Relaxed structures from a DFT study of these cases:
- a single Ir adatom on Ru(0001)
- a 2-atom Ir cluster on Ru(0001)
- a 3-atom Ir cluster on Ru(0001)
- a 4-atom Ir cluster on Ru(0001)
- a 5-atom Ir cluster on Ru(0001)
- a 6-atom Ir cluster on Ru(0001)

They can include metastable forms and reference structures, such as a clean host or a free molecule. Learned potentials proposed many of the starting structures, and made any amorphous part.

A slab (Ir5Ru64), relaxed in RPBE with the first 32 atoms held:
69
Lattice="10.9376 0 0 5.4688 9.4723 0 0 0 25.2491" pbc="T T F"
Ru 0 0 2.028
Ru 2.735 0 2.028
Ru 5.469 0 2.028
Ru 8.203 0 2.028
Ru 1.367 2.368 2.028
Ru 4.102 2.368 2.028
Ru 6.837 2.368 2.028
Ru 9.57 2.368 2.028
Ru 2.735 4.737 2.028
Ru 5.469 4.737 2.028
Ru 8.203 4.737 2.028
Ru 10.937 4.737 2.028
Ru 4.102 7.104 2.028
Ru 6.836 7.104 2.028
Ru 9.57 7.104 2.028
Ru 12.305 7.104 2.028
Ru 2.735 1.579 4.185
Ru 5.469 1.579 4.185
Ru 8.203 1.579 4.185
Ru 10.937 1.579 4.185
Ru 4.102 3.947 4.185
Ru 6.836 3.947 4.185
Ru 9.57 3.947 4.185
Ru 12.305 3.947 4.185
Ru 5.469 6.315 4.185
Ru 8.203 6.315 4.185
Ru 10.937 6.315 4.185
Ru 13.672 6.315 4.185
Ru 6.837 8.683 4.185
Ru 9.57 8.683 4.185
Ru 12.305 8.683 4.185
Ru 15.039 8.683 4.185
Ru 0.009 0.008 6.343
Ru 2.738 0.01 6.349
Ru 8.201 0.004 6.329
Ru 1.367 2.365 6.327
Ru 4.099 2.352 6.329
Ru 6.838 2.366 6.328
Ru 9.572 2.366 6.333
Ru 5.488 4.746 6.322
Ru 8.204 4.739 6.334
Ru 10.933 4.738 6.334
Ru 13.651 4.738 6.309
Ru 4.124 7.12 6.305
Ru 6.837 7.1 6.34
Ru 9.575 7.108 6.349
Ru 12.294 7.111 6.341
Ru 10.944 9.458 6.36
Ru 8.19 1.562 8.425
Ru 10.955 1.589 8.418
Ru 9.562 3.939 8.416
Ru 4.043 3.975 8.362
Ru 8.216 6.312 8.431
Ru 13.765 6.322 8.407
Ru 6.835 8.678 8.42
Ru 15.071 8.691 8.413
Ru 2.669 1.529 8.486
Ru 5.566 1.498 8.502
Ru 6.93 3.917 8.484
Ru 12.28 3.948 8.476
Ru 10.799 6.234 8.506
Ru 5.478 6.402 8.474
Ru 9.564 8.696 8.451
Ru 12.327 8.757 8.503
Ir 5.495 4.704 10.35
Ir 12.233 6.911 10.331
Ir 4.109 2.372 10.351
Ir 13.68 4.887 10.529
Ir 4.162 3.896 12.316

A slab (Ir5Ru64), relaxed in PBEsol with the first 32 atoms held:
69
Lattice="10.7644 0 0 5.3822 9.3222 0 0 0 24.8492" pbc="T T F"
Ru 0 0 1.996
Ru 2.692 0 1.996
Ru 5.382 0 1.996
Ru 8.073 0 1.996
Ru 1.345 2.33 1.996
Ru 4.037 2.33 1.996
Ru 6.728 2.33 1.996
Ru 9.419 2.33 1.996
Ru 2.692 4.662 1.996
Ru 5.382 4.662 1.996
Ru 8.073 4.662 1.996
Ru 10.764 4.662 1.996
Ru 4.037 6.992 1.996
Ru 6.728 6.992 1.996
Ru 9.419 6.992 1.996
Ru 12.11 6.992 1.996
Ru 2.692 1.554 4.119
Ru 5.382 1.554 4.119
Ru 8.073 1.554 4.119
Ru 10.764 1.554 4.119
Ru 4.037 3.884 4.119
Ru 6.728 3.884 4.119
Ru 9.419 3.884 4.119
Ru 12.11 3.884 4.119
Ru 5.382 6.215 4.119
Ru 8.073 6.215 4.119
Ru 10.764 6.215 4.119
Ru 13.456 6.215 4.119
Ru 6.728 8.546 4.119
Ru 9.419 8.546 4.119
Ru 12.11 8.546 4.119
Ru 14.801 8.546 4.119
Ru 0.006 0.007 6.243
Ru 8.07 0.004 6.231
Ru 4.032 2.316 6.228
Ru 6.728 2.327 6.23
Ru 9.417 2.327 6.235
Ru 12.107 2.327 6.23
Ru 5.396 4.668 6.221
Ru 8.071 4.662 6.235
Ru 10.758 4.659 6.236
Ru 13.434 4.664 6.212
Ru 4.055 7.007 6.209
Ru 6.727 6.987 6.241
Ru 12.101 6.999 6.237
Ru 2.694 0.005 6.25
Ru 9.421 6.995 6.25
Ru 10.767 9.31 6.262
Ru 3.982 3.911 8.235
Ru 8.059 1.538 8.297
Ru 10.778 1.562 8.29
Ru 9.407 3.877 8.288
Ru 12.087 3.883 8.346
Ru 8.084 6.211 8.303
Ru 13.54 6.223 8.283
Ru 5.39 6.29 8.342
Ru 6.724 8.54 8.291
Ru 9.413 8.554 8.326
Ru 14.831 8.553 8.285
Ru 2.634 1.507 8.353
Ru 5.463 1.482 8.372
Ru 6.812 3.858 8.354
Ru 10.64 6.139 8.369
Ru 12.128 8.612 8.369
Ir 4.036 2.345 10.209
Ir 5.403 4.627 10.207
Ir 12.039 6.802 10.182
Ir 13.47 4.805 10.37
Ir 4.092 3.841 12.144

A slab (Ir6Ru64, net moment 3.9 μB), relaxed in r2SCAN+rVV10 with the first 32 atoms held:
70
Lattice="10.7864 0 0 5.3932 9.3413 0 0 0 24.9" pbc="T T F"
Ru 0 0 2
Ru 2.697 0 2
Ru 5.393 0 2
Ru 8.09 0 2
Ru 1.348 2.335 2
Ru 4.045 2.335 2
Ru 6.742 2.335 2
Ru 9.438 2.335 2
Ru 2.697 4.671 2
Ru 5.393 4.671 2
Ru 8.09 4.671 2
Ru 10.786 4.671 2
Ru 4.045 7.006 2
Ru 6.742 7.006 2
Ru 9.438 7.006 2
Ru 12.135 7.006 2
Ru 2.697 1.557 4.127
Ru 5.393 1.557 4.127
Ru 8.09 1.557 4.127
Ru 10.786 1.557 4.127
Ru 4.045 3.892 4.127
Ru 6.742 3.892 4.127
Ru 9.438 3.892 4.127
Ru 12.135 3.892 4.127
Ru 5.393 6.228 4.127
Ru 8.09 6.228 4.127
Ru 10.786 6.228 4.127
Ru 13.483 6.228 4.127
Ru 6.742 8.563 4.127
Ru 9.438 8.563 4.127
Ru 12.135 8.563 4.127
Ru 14.831 8.563 4.127
Ru 0.005 0.003 6.243
Ru 2.692 0.003 6.243
Ru 1.348 2.33 6.243
Ru 6.742 2.312 6.237
Ru 5.373 4.683 6.237
Ru 8.111 4.683 6.237
Ru 10.79 4.679 6.243
Ru 13.48 4.679 6.243
Ru 9.447 7.005 6.243
Ru 14.823 7.005 6.243
Ru 10.792 9.335 6.243
Ru 13.478 9.335 6.243
Ru 4.039 2.332 6.254
Ru 9.445 2.332 6.254
Ru 6.742 7.013 6.254
Ru 12.135 7.006 6.255
Ru 6.743 3.893 8.319
Ru 12.135 3.889 8.304
Ru 10.781 6.225 8.302
Ru 13.489 6.225 8.303
Ru 9.435 8.565 8.305
Ru 12.135 8.569 8.303
Ru 14.835 8.565 8.305
Ru 2.636 1.522 8.386
Ru 5.424 1.465 8.362
Ru 8.059 1.465 8.361
Ru 10.848 1.522 8.387
Ru 3.981 3.965 8.362
Ru 9.504 3.965 8.362
Ru 5.298 6.247 8.361
Ru 8.186 6.248 8.362
Ru 6.742 8.634 8.387
Ir 4.151 2.397 10.299
Ir 9.333 2.396 10.298
Ir 6.742 6.885 10.298
Ir 6.742 2.377 10.376
Ir 5.43 4.651 10.376
Ir 8.055 4.651 10.376

A slab (Ir6Ru64, net moment 0.6 μB), relaxed in r2SCAN+rVV10 with the first 32 atoms held:
70
Lattice="10.7864 0 0 5.3932 9.3413 0 0 0 24.9" pbc="T T F"
Ru 0 0 2
Ru 2.697 0 2
Ru 5.393 0 2
Ru 8.09 0 2
Ru 1.348 2.335 2
Ru 4.045 2.335 2
Ru 6.742 2.335 2
Ru 9.438 2.335 2
Ru 2.697 4.671 2
Ru 5.393 4.671 2
Ru 8.09 4.671 2
Ru 10.786 4.671 2
Ru 4.045 7.006 2
Ru 6.742 7.006 2
Ru 9.438 7.006 2
Ru 12.135 7.006 2
Ru 2.697 1.557 4.127
Ru 5.393 1.557 4.127
Ru 8.09 1.557 4.127
Ru 10.786 1.557 4.127
Ru 4.045 3.892 4.127
Ru 6.742 3.892 4.127
Ru 9.438 3.892 4.127
Ru 12.135 3.892 4.127
Ru 5.393 6.228 4.127
Ru 8.09 6.228 4.127
Ru 10.786 6.228 4.127
Ru 13.483 6.228 4.127
Ru 6.742 8.563 4.127
Ru 9.438 8.563 4.127
Ru 12.135 8.563 4.127
Ru 14.831 8.563 4.127
Ru 6.729 2.309 6.22
Ru 12.132 2.338 6.249
Ru 5.377 4.684 6.236
Ru 8.081 4.677 6.213
Ru 6.723 7.015 6.237
Ru 9.455 7.031 6.22
Ru 5.387 0.005 6.26
Ru 10.779 0 6.253
Ru 4.053 2.326 6.257
Ru 9.446 2.322 6.252
Ru 10.803 4.672 6.252
Ru 13.481 4.679 6.253
Ru 4.048 7.005 6.261
Ru 12.141 7.001 6.258
Ru 8.103 9.34 6.257
Ru 13.491 9.34 6.258
Ru 2.72 1.545 8.328
Ru 8.089 1.497 8.334
Ru 4.02 3.884 8.307
Ru 6.683 3.942 8.284
Ru 9.395 3.917 8.311
Ru 5.431 6.207 8.335
Ru 13.476 6.233 8.317
Ru 8.018 6.253 8.285
Ru 10.837 6.26 8.332
Ru 6.736 8.589 8.307
Ru 12.127 8.568 8.319
Ru 14.823 8.567 8.317
Ru 10.871 1.5 8.38
Ru 5.413 1.561 8.419
Ru 12.229 3.848 8.38
Ru 9.446 8.543 8.418
Ir 9.475 2.353 10.273
Ir 10.792 4.63 10.272
Ir 6.94 2.548 10.381
Ir 7.453 5.038 10.356
Ir 9.354 6.724 10.383
Ir 9.025 4.134 11.952

A slab (Ir6Ru64), relaxed in RPBE with the first 32 atoms held:
70
Lattice="10.9376 0 0 5.4688 9.4723 0 0 0 25.2491" pbc="T T F"
Ru 0 0 2.028
Ru 2.735 0 2.028
Ru 5.469 0 2.028
Ru 8.203 0 2.028
Ru 1.367 2.368 2.028
Ru 4.102 2.368 2.028
Ru 6.837 2.368 2.028
Ru 9.57 2.368 2.028
Ru 2.735 4.737 2.028
Ru 5.469 4.737 2.028
Ru 8.203 4.737 2.028
Ru 10.937 4.737 2.028
Ru 4.102 7.104 2.028
Ru 6.836 7.104 2.028
Ru 9.57 7.104 2.028
Ru 12.305 7.104 2.028
Ru 2.735 1.579 4.185
Ru 5.469 1.579 4.185
Ru 8.203 1.579 4.185
Ru 10.937 1.579 4.185
Ru 4.102 3.947 4.185
Ru 6.836 3.947 4.185
Ru 9.57 3.947 4.185
Ru 12.305 3.947 4.185
Ru 5.469 6.315 4.185
Ru 8.203 6.315 4.185
Ru 10.937 6.315 4.185
Ru 13.672 6.315 4.185
Ru 6.837 8.683 4.185
Ru 9.57 8.683 4.185
Ru 12.305 8.683 4.185
Ru 15.039 8.683 4.185
Ru 0.005 0.003 6.329
Ru 2.73 0.003 6.329
Ru 6.836 2.343 6.327
Ru 1.367 2.363 6.329
Ru 4.096 2.365 6.335
Ru 9.576 2.365 6.335
Ru 5.447 4.749 6.327
Ru 8.225 4.749 6.327
Ru 10.939 4.743 6.33
Ru 13.671 4.743 6.33
Ru 6.836 7.111 6.335
Ru 9.577 7.102 6.33
Ru 12.305 7.104 6.348
Ru 15.032 7.102 6.33
Ru 10.943 9.468 6.33
Ru 13.666 9.468 6.33
Ru 6.836 3.947 8.438
Ru 12.305 3.939 8.413
Ru 10.927 6.309 8.413
Ru 13.683 6.309 8.413
Ru 9.564 8.687 8.414
Ru 12.305 8.695 8.413
Ru 15.046 8.687 8.414
Ru 5.481 1.49 8.483
Ru 8.191 1.49 8.483
Ru 2.694 1.556 8.485
Ru 10.978 1.556 8.485
Ru 4.031 4.002 8.483
Ru 9.641 4.002 8.483
Ru 5.386 6.348 8.483
Ru 8.286 6.349 8.483
Ru 6.836 8.729 8.485
Ir 4.242 2.449 10.487
Ir 6.836 2.395 10.509
Ir 9.43 2.449 10.487
Ir 5.491 4.722 10.509
Ir 8.18 4.723 10.509
Ir 6.836 6.941 10.487

A slab (Ir6Ru64), relaxed in PBEsol with the first 32 atoms held:
70
Lattice="10.7644 0 0 5.3822 9.3222 0 0 0 24.8492" pbc="T T F"
Ru 0 0 1.996
Ru 2.692 0 1.996
Ru 5.382 0 1.996
Ru 8.073 0 1.996
Ru 1.345 2.33 1.996
Ru 4.037 2.33 1.996
Ru 6.728 2.33 1.996
Ru 9.419 2.33 1.996
Ru 2.692 4.662 1.996
Ru 5.382 4.662 1.996
Ru 8.073 4.662 1.996
Ru 10.764 4.662 1.996
Ru 4.037 6.992 1.996
Ru 6.728 6.992 1.996
Ru 9.419 6.992 1.996
Ru 12.11 6.992 1.996
Ru 2.692 1.554 4.119
Ru 5.382 1.554 4.119
Ru 8.073 1.554 4.119
Ru 10.764 1.554 4.119
Ru 4.037 3.884 4.119
Ru 6.728 3.884 4.119
Ru 9.419 3.884 4.119
Ru 12.11 3.884 4.119
Ru 5.382 6.215 4.119
Ru 8.073 6.215 4.119
Ru 10.764 6.215 4.119
Ru 13.456 6.215 4.119
Ru 6.728 8.546 4.119
Ru 9.419 8.546 4.119
Ru 12.11 8.546 4.119
Ru 14.801 8.546 4.119
Ru 0.004 0.002 6.232
Ru 2.687 0.003 6.232
Ru 1.346 2.326 6.232
Ru 4.031 2.327 6.239
Ru 6.728 2.307 6.227
Ru 9.425 2.327 6.239
Ru 5.362 4.673 6.227
Ru 8.093 4.673 6.227
Ru 10.768 4.667 6.23
Ru 13.451 4.667 6.231
Ru 6.728 6.999 6.239
Ru 9.426 6.992 6.231
Ru 12.11 6.992 6.245
Ru 14.794 6.992 6.231
Ru 10.767 9.316 6.231
Ru 13.452 9.316 6.231
Ru 5.401 1.463 8.348
Ru 8.055 1.464 8.348
Ru 3.968 3.947 8.348
Ru 6.727 3.884 8.303
Ru 9.487 3.946 8.348
Ru 12.11 3.88 8.291
Ru 5.295 6.244 8.348
Ru 8.161 6.243 8.348
Ru 10.757 6.211 8.288
Ru 13.463 6.211 8.287
Ru 9.415 8.548 8.291
Ru 14.805 8.548 8.291
Ru 12.11 8.554 8.288
Ru 2.648 1.529 8.364
Ru 10.808 1.529 8.363
Ru 6.728 8.596 8.363
Ir 4.154 2.399 10.297
Ir 6.728 2.364 10.345
Ir 9.302 2.399 10.298
Ir 5.411 4.645 10.345
Ir 8.044 4.644 10.345
Ir 6.728 6.857 10.297

A slab (Ir6Ru64), relaxed in RPBE with the first 32 atoms held:
70
Lattice="10.9376 0 0 5.4688 9.4723 0 0 0 25.2491" pbc="T T F"
Ru 0 0 2.028
Ru 2.735 0 2.028
Ru 5.469 0 2.028
Ru 8.203 0 2.028
Ru 1.367 2.368 2.028
Ru 4.102 2.368 2.028
Ru 6.837 2.368 2.028
Ru 9.57 2.368 2.028
Ru 2.735 4.737 2.028
Ru 5.469 4.737 2.028
Ru 8.203 4.737 2.028
Ru 10.937 4.737 2.028
Ru 4.102 7.104 2.028
Ru 6.836 7.104 2.028
Ru 9.57 7.104 2.028
Ru 12.305 7.104 2.028
Ru 2.735 1.579 4.185
Ru 5.469 1.579 4.185
Ru 8.203 1.579 4.185
Ru 10.937 1.579 4.185
Ru 4.102 3.947 4.185
Ru 6.836 3.947 4.185
Ru 9.57 3.947 4.185
Ru 12.305 3.947 4.185
Ru 5.469 6.315 4.185
Ru 8.203 6.315 4.185
Ru 10.937 6.315 4.185
Ru 13.672 6.315 4.185
Ru 6.837 8.683 4.185
Ru 9.57 8.683 4.185
Ru 12.305 8.683 4.185
Ru 15.039 8.683 4.185
Ru 5.462 0.004 6.344
Ru 8.211 -0.001 6.345
Ru 10.93 0 6.338
Ru 6.824 2.342 6.307
Ru 4.11 2.358 6.34
Ru 9.578 2.356 6.338
Ru 12.303 2.369 6.336
Ru 5.453 4.747 6.324
Ru 8.192 4.743 6.305
Ru 10.951 4.735 6.338
Ru 13.668 4.743 6.338
Ru 4.105 7.102 6.347
Ru 6.818 7.113 6.324
Ru 9.587 7.128 6.307
Ru 12.309 7.098 6.345
Ru 8.216 9.47 6.34
Ru 2.756 1.567 8.434
Ru 4.071 3.937 8.415
Ru 6.774 3.999 8.407
Ru 9.524 3.974 8.433
Ru 5.507 6.293 8.44
Ru 8.127 6.344 8.407
Ru 13.666 6.322 8.426
Ru 6.829 8.714 8.415
Ru 12.297 8.688 8.428
Ru 15.031 8.684 8.426
Ru 8.204 1.518 8.45
Ru 11.016 1.523 8.495
Ru 5.492 1.586 8.524
Ru 12.393 3.907 8.495
Ru 10.99 6.345 8.451
Ru 9.576 8.659 8.524
Ir 9.606 2.386 10.423
Ir 10.941 4.696 10.422
Ir 7.029 2.563 10.523
Ir 7.635 5.064 10.505
Ir 9.499 6.838 10.524
Ir 9.201 4.162 12.163

A slab (Ir6Ru64), relaxed in PBEsol with the first 32 atoms held:
70
Lattice="10.7644 0 0 5.3822 9.3222 0 0 0 24.8492" pbc="T T F"
Ru 0 0 1.996
Ru 2.692 0 1.996
Ru 5.382 0 1.996
Ru 8.073 0 1.996
Ru 1.345 2.33 1.996
Ru 4.037 2.33 1.996
Ru 6.728 2.33 1.996
Ru 9.419 2.33 1.996
Ru 2.692 4.662 1.996
Ru 5.382 4.662 1.996
Ru 8.073 4.662 1.996
Ru 10.764 4.662 1.996
Ru 4.037 6.992 1.996
Ru 6.728 6.992 1.996
Ru 9.419 6.992 1.996
Ru 12.11 6.992 1.996
Ru 2.692 1.554 4.119
Ru 5.382 1.554 4.119
Ru 8.073 1.554 4.119
Ru 10.764 1.554 4.119
Ru 4.037 3.884 4.119
Ru 6.728 3.884 4.119
Ru 9.419 3.884 4.119
Ru 12.11 3.884 4.119
Ru 5.382 6.215 4.119
Ru 8.073 6.215 4.119
Ru 10.764 6.215 4.119
Ru 13.456 6.215 4.119
Ru 6.728 8.546 4.119
Ru 9.419 8.546 4.119
Ru 12.11 8.546 4.119
Ru 14.801 8.546 4.119
Ru 5.377 0.003 6.248
Ru 10.759 -0.001 6.241
Ru 1.345 2.331 6.237
Ru 4.044 2.322 6.243
Ru 6.716 2.304 6.209
Ru 9.426 2.321 6.24
Ru 5.364 4.672 6.224
Ru 8.065 4.666 6.202
Ru 10.776 4.66 6.239
Ru 13.453 4.666 6.24
Ru 4.039 6.99 6.249
Ru 6.709 7.002 6.224
Ru 9.436 7.015 6.209
Ru 12.116 6.987 6.246
Ru 8.085 9.32 6.243
Ru 13.462 9.319 6.246
Ru 2.712 1.542 8.31
Ru 8.074 1.496 8.318
Ru 4.011 3.875 8.294
Ru 6.666 3.929 8.263
Ru 9.37 3.913 8.305
Ru 5.417 6.195 8.318
Ru 8.004 6.247 8.263
Ru 10.815 6.244 8.318
Ru 13.451 6.219 8.302
Ru 12.105 8.548 8.31
Ru 14.795 8.547 8.302
Ru 6.723 8.573 8.294
Ru 10.841 1.503 8.36
Ru 5.401 1.559 8.399
Ru 12.193 3.843 8.36
Ru 9.424 8.527 8.399
Ir 9.454 2.346 10.265
Ir 10.77 4.622 10.264
Ir 7.49 4.998 10.325
Ir 6.919 2.529 10.356
Ir 9.343 6.726 10.357
Ir 9.029 4.112 11.956
